Relaxed surfaces of Ca2N2LaNa5 (P3m1)

Miller indices refer to the conventional cell with roughly a = 3.7 Å, c = 50.1 Å. A slab's termination, or an adsorbate's site, needn't be the most stable one. Unless it was free, the lattice is the bulk crystal's, which may come from another functional.

A (0001) slab (4 Ca, 2 La, 4 N and 10 Na atoms), relaxed in r2SCAN+rVV10 with the first 14 atoms held:
20
Lattice="3.6778 0 0 -1.8389 3.1851 0 0 0 61.4694" pbc="T T F"
Na 1.839 1.062 13.761
Na 0 0 16.874
Na 0 2.123 19.96
Na 1.839 1.062 23.046
Na 0 0 26.108
Na 0 2.123 29.184
Na 1.839 1.062 32.245
Na 0 0 35.332
Na 0 2.123 38.416
Na 1.839 1.062 41.53
Ca 0 0 45.018
N 0 2.123 46.205
La 1.839 1.062 47.783
N 0 0 49.293
Ca 1.839 1.062 7.932
N 0 0 9.093
Ca 0 2.123 10.388
La 0 2.123 50.826
N 1.839 1.062 52.442
Ca 0 0 53.575

A (0001) slab (4 Ca, 2 La, 4 N and 10 Na atoms), relaxed in r2SCAN+rVV10 with the first 15 atoms held:
20
Lattice="3.6778 0 0 -1.8389 3.1851 0 0 0 61.8068" pbc="T T F"
Na 0 2.123 14.019
Na 1.839 1.062 17.105
Na 0 0 20.166
Na 0 2.123 23.243
Na 1.839 1.062 26.304
Na 0 0 29.391
Na 0 2.123 32.475
Na 1.839 1.062 35.589
Ca 0 0 39.077
N 0 2.123 40.263
La 1.839 1.062 41.842
N 0 0 43.352
La 0 2.123 44.937
N 1.839 1.062 46.445
Ca 0 0 47.708
Na 1.839 1.062 7.953
Na 0 0 10.977
Ca 1.839 1.062 51.481
N 0 0 52.8
Ca 0 2.123 53.938
